Relaxed structures: P42/mnm ZnF2(101) on R-3 La4Ti3O12(01-12)

2 cells of ZnF2(101) on 1 of La4Ti3O12(01-12), with [10-1] along [2-1-10]; the film is strained by −1.1% and −1.5% in the plane and +1.5% along its normal. The learned potential PET-MAD placed the film on the substrate, for up to three pairs of terminations. DFT then relaxed up to 6 Å on each side of the interface, with the rest of the substrate held and the rest of the film rigid, and the same atoms of each slab alone.

The interface (56 F, 16 La, 48 O, 12 Ti and 28 Zn atoms), relaxed in r2SCAN+rVV10:
160
Lattice="5.5496 0 0 0 9.2656 0 0 0 50.4" pbc="T T F"
O 2.965 5.258 7.369
La 5.33 4.856 7.541
O 1.361 0.367 7.781
O 5.297 7.107 7.93
La 2.85 7.782 7.97
O 4.075 0.509 8.213
O 1.335 3.07 8.282
Ti 0.105 1.399 8.427
O 4.249 3.152 8.81
Ti 2.637 4.25 8.975
O 1.121 5.405 9.44
O 4.034 5.636 9.799
Ti 0.01 7.055 9.802
O 1.633 7.983 9.961
O 0.388 1.333 10.236
La 2.821 1.066 10.257
O 4.3 8.24 10.488
O 2.458 3.683 10.886
La 5.522 3.7 11.005
La 2.779 6.513 11.667
O 0.309 6.502 11.77
O 4.02 1.983 12.159
O 2.409 8.928 12.45
La 0 9.224 12.379
O 1.173 2.216 12.72
Ti 2.775 3.155 12.909
O 4.324 4.556 12.951
O 1.546 4.748 13.472
Ti 0 5.942 13.589
O 4.004 7.135 13.706
O 1.226 7.327 14.227
Ti 2.775 8.729 14.269
O 4.377 0.402 14.458
O 3.141 2.956 14.728
La 0 2.66 14.799
O 1.539 0.622 15.053
La 2.775 5.373 15.506
O 5.229 5.482 15.464
O 3.095 8.063 16.224
La 0 8.172 16.181
O 1.236 3.658 16.634
La 2.775 1.62 16.889
O 5.183 1.324 16.96
O 3.948 3.878 17.23
Ti 0 4.816 17.418
O 1.549 6.218 17.461
O 4.321 6.41 17.981
Ti 2.775 7.604 18.099
O 1.229 8.797 18.216
O 4.001 8.989 18.736
Ti 0 1.125 18.779
O 1.602 2.064 18.967
O 0.373 4.623 19.227
La 2.789 4.343 19.28
O 4.311 2.29 19.533
La 5.548 7.061 20.021
O 2.46 7.153 19.968
O 0.287 0.467 20.743
La 2.768 0.531 20.706
O 3.995 5.314 21.121
La 0.028 3.279 21.318
O 2.466 2.995 21.509
O 1.168 5.564 21.758
Ti 2.787 6.5 21.909
O 4.4 7.81 21.98
O 1.667 8.158 22.485
Ti 0.038 0.056 22.696
O 3.888 1.04 22.824
O 1.136 1.488 23.187
Ti 2.778 2.731 23.282
O 4.43 3.636 23.368
O 3.122 6.264 23.727
La 5.515 6.065 23.791
O 1.703 3.953 24.238
O 5.363 8.522 24.421
La 2.871 8.659 24.575
Zn 0.035 2.982 24.751
F 3.126 1.802 25.233
Zn 2.815 5.166 25.492
F 4.747 4.572 25.738
F 1.372 6.721 25.66
F 0.467 1.6 25.886
F 4.02 7.015 25.981
Zn 0.048 8.207 26.452
Zn 2.043 1.939 26.939
F 2.208 4.077 27.031
F 1.87 9.07 26.983
F 4.45 0.16 27.358
F 0.383 7.232 28.21
F 0.593 2.505 28.348
F 3.064 6.604 28.347
F 3.219 2.177 28.449
Zn 4.825 1.171 29.033
Zn 2.055 8.122 28.993
Zn 2.018 3.7 29.098
Zn 4.698 5.999 29.093
F 0.896 0.247 29.836
F 0.801 5.033 29.797
F 3.682 4.476 29.866
F 3.634 9.05 29.874
F 4.873 2.142 30.9
F 2.096 2.652 30.897
F 4.873 6.775 30.9
F 2.096 7.285 30.897
Zn 0.945 1.239 31.701
Zn 3.72 3.556 31.702
Zn 0.945 5.872 31.701
Zn 3.72 8.189 31.702
F 2.563 0.336 32.506
F 5.343 4.462 32.508
F 2.563 4.969 32.506
F 5.343 9.095 32.508
F 1.039 2.142 33.543
F 3.811 2.652 33.54
F 1.039 6.775 33.543
F 3.811 7.285 33.54
Zn 2.66 1.239 34.344
Zn 5.435 3.556 34.345
Zn 2.66 5.872 34.344
Zn 5.435 8.189 34.345
F 4.278 0.336 35.149
F 4.278 4.969 35.149
F 1.509 4.462 35.151
F 1.509 9.095 35.151
F 2.754 2.142 36.186
F 5.526 2.652 36.183
F 2.754 6.775 36.186
F 5.526 7.285 36.183
Zn 4.375 1.239 36.987
Zn 1.6 3.556 36.988
Zn 4.375 5.872 36.987
Zn 1.6 8.189 36.988
F 0.444 0.336 37.792
F 3.224 4.462 37.794
F 0.444 4.969 37.792
F 3.224 9.095 37.794
F 4.448 2.135 38.831
F 1.672 2.664 38.829
F 4.448 6.767 38.831
F 1.672 7.297 38.829
Zn 0.523 1.272 39.638
Zn 3.296 3.525 39.637
Zn 0.523 5.904 39.638
Zn 3.296 8.158 39.637
F 2.169 0.358 40.352
F 4.941 4.44 40.351
F 2.169 4.991 40.352
F 4.941 9.073 40.351
F 0.628 2.132 41.528
F 3.406 2.666 41.529
F 0.628 6.765 41.528
F 3.406 7.299 41.529
Zn 2.295 1.102 42.217
Zn 5.07 3.694 42.217
Zn 2.295 5.735 42.217
Zn 5.07 8.327 42.217
F 3.868 0.355 43.018
F 1.091 4.443 43.018
F 3.868 4.987 43.018
F 1.091 9.076 43.018

The strained slab of P42/mnm ZnF2(101) alone (56 F and 28 Zn atoms), relaxed in r2SCAN+rVV10:
84
Lattice="5.5496 0 0 0 9.2656 0 0 0 30.72" pbc="T T F"
F 1.455 2.115 6.687
F 4.225 2.664 6.691
F 1.453 6.746 6.69
F 4.225 7.295 6.691
Zn 3.027 1.368 7.491
Zn 0.252 3.408 7.486
Zn 3.026 5.999 7.491
Zn 0.253 8.04 7.489
F 4.691 0.335 8.177
F 1.919 4.437 8.176
F 4.691 4.967 8.176
F 1.92 9.071 8.178
F 3.158 2.112 9.356
F 0.384 2.656 9.352
F 3.159 6.746 9.356
F 0.385 7.289 9.351
Zn 4.802 1.195 10.069
Zn 2.028 3.576 10.068
Zn 4.803 5.827 10.069
Zn 2.027 8.208 10.068
F 0.877 0.333 10.873
F 3.657 4.433 10.875
F 0.878 4.965 10.874
F 3.653 9.068 10.876
F 4.877 2.129 11.915
F 2.1 2.639 11.912
F 4.877 6.762 11.915
F 2.1 7.272 11.912
Zn 0.949 1.227 12.716
Zn 3.724 3.544 12.717
Zn 0.949 5.86 12.716
Zn 3.724 8.177 12.717
F 2.567 0.324 13.521
F 5.347 4.45 13.523
F 2.567 4.956 13.521
F 5.347 9.083 13.523
F 1.043 2.129 14.558
F 3.815 2.639 14.555
F 1.043 6.762 14.558
F 3.815 7.272 14.555
Zn 2.664 1.227 15.359
Zn 5.439 3.544 15.36
Zn 2.664 5.86 15.359
Zn 5.439 8.177 15.36
F 4.282 0.324 16.163
F 1.513 4.45 16.166
F 4.282 4.956 16.163
F 1.513 9.083 16.166
F 2.758 2.129 17.201
F 5.53 2.639 17.198
F 2.758 6.762 17.201
F 5.53 7.272 17.198
Zn 4.379 1.227 18.002
Zn 1.605 3.544 18.003
Zn 4.379 5.86 18.002
Zn 1.605 8.177 18.003
F 0.448 0.324 18.806
F 3.228 4.45 18.809
F 0.448 4.956 18.806
F 3.228 9.083 18.809
F 4.452 2.122 19.846
F 1.676 2.652 19.844
F 4.452 6.755 19.846
F 1.676 7.285 19.844
Zn 0.527 1.259 20.653
Zn 3.3 3.513 20.652
Zn 0.527 5.892 20.653
Zn 3.3 8.146 20.652
F 2.174 0.346 21.366
F 4.945 4.428 21.366
F 2.174 4.978 21.366
F 4.945 9.061 21.366
F 0.632 2.12 22.543
F 3.41 2.653 22.544
F 0.632 6.753 22.543
F 3.41 7.286 22.544
Zn 2.299 1.089 23.232
Zn 5.074 3.682 23.232
Zn 2.299 5.722 23.232
Zn 5.074 8.315 23.232
F 3.872 0.342 24.033
F 1.095 4.431 24.032
F 3.872 4.975 24.033
F 1.095 9.064 24.032
